Crystal record: MgBiSbF12 (P1)

This crystal was modelled from MgBi2F12 (P-1; itself a constructed crystal) by replacing 50% of the Bi by Sb in an ordered pattern.

Our DFT code relaxed the cell in r2SCAN+D3(BJ), with our DFT code's soft PAW datasets, plane waves to 500 eV, Gaussian smearing of 0.02 eV. A copy was also relaxed with the hybrid HSE06+D3(BJ) (our DFT code).

Computing times, on virtual CPUs of a shared AMD EPYC server
Method | k-points | One run
r2SCAN+D3(BJ) (our DFT code) | 5×5×3 | 2.3 min on 1 CPU
r2SCAN+rVV10 (our DFT code) | 5×5×3 | 2.1 min on 2 CPUs
DSH+SOC (our DFT code) | 3×3×2 | 9.4 min on 2 CPUs
HSE06+D3(BJ) (our DFT code) | 3×3×2 | 96 s on 1 CPU
One run is the wall time to compute the 15-atom cell from scratch, at fixed geometry with those k-points, plus any analysis of its bands, orbitals and charges, which differs between methods. One run of DSH+SOC (our DFT code) leaves out the run for its permittivity. Semilocal runs correct the energies, forces and stresses of HSE06+D3(BJ) (our DFT code) for a coarse k-mesh, and a single run's time leaves them out.

Spin-orbit coupling is left out of the properties listed below, though the crystal holds Bi and Sb. HSE06+D3(BJ) (our DFT code): In tests on layered crystals, this functional made a layer's own lattice about 1% too small, and put the layers about 3% too close. The HSE06+D3(BJ) k-mesh is coarse, which can put its gap about 0.05 eV off.

The crystal is triclinic (P1). Its primitive cell in extended XYZ format, in Å:
15
Lattice="5.0017 0.0057 -0.0173 2.4458 4.8204 -0.0364 0.1164 2.6489 8.2312" pbc="T T T"
F 1.973 5.839 7.147
F 5.632 1.575 0.984
F 0.899 2.429 3.761
F 6.709 5.041 4.561
F 1.13 3.403 6.638
F 6.518 4.107 1.514
F 4.068 3.795 0.438
F 3.504 3.696 7.648
F 4.114 4.653 3.052
F 3.372 2.925 5.153
F 4.183 5.468 5.81
F 3.286 1.927 2.347
Mg 0.121 2.644 8.198
Sb 2.67 4.409 6.031
Bi 4.885 3.063 2.193

Property | Method and value
Band gap (eV) | r2SCAN+D3(BJ) gives 3.54, HSE06+D3(BJ) gives 5.25
Formation energy (eV/atom) | r2SCAN+D3(BJ) gives −2.567, HSE06+D3(BJ) gives −2.420
Volume per atom (Å³) | r2SCAN+D3(BJ) gives 13.25, HSE06+D3(BJ) gives 13.72
Bulk modulus (GPa) | HSE06+D3(BJ) gives 19

In r2SCAN+D3(BJ) the gap is direct; the valence edge is mainly F p; the conduction edge is mainly F p and Bi s. The hybrid DSH+SOC in our DFT code disagrees on the band gap, giving 8.58 eV. Local-orbital LDA in the program SIESTA disagrees on the band gap, giving 2.01 eV.

At 0 K, r2SCAN+D3(BJ) finds no imaginary vibration at the zone centre.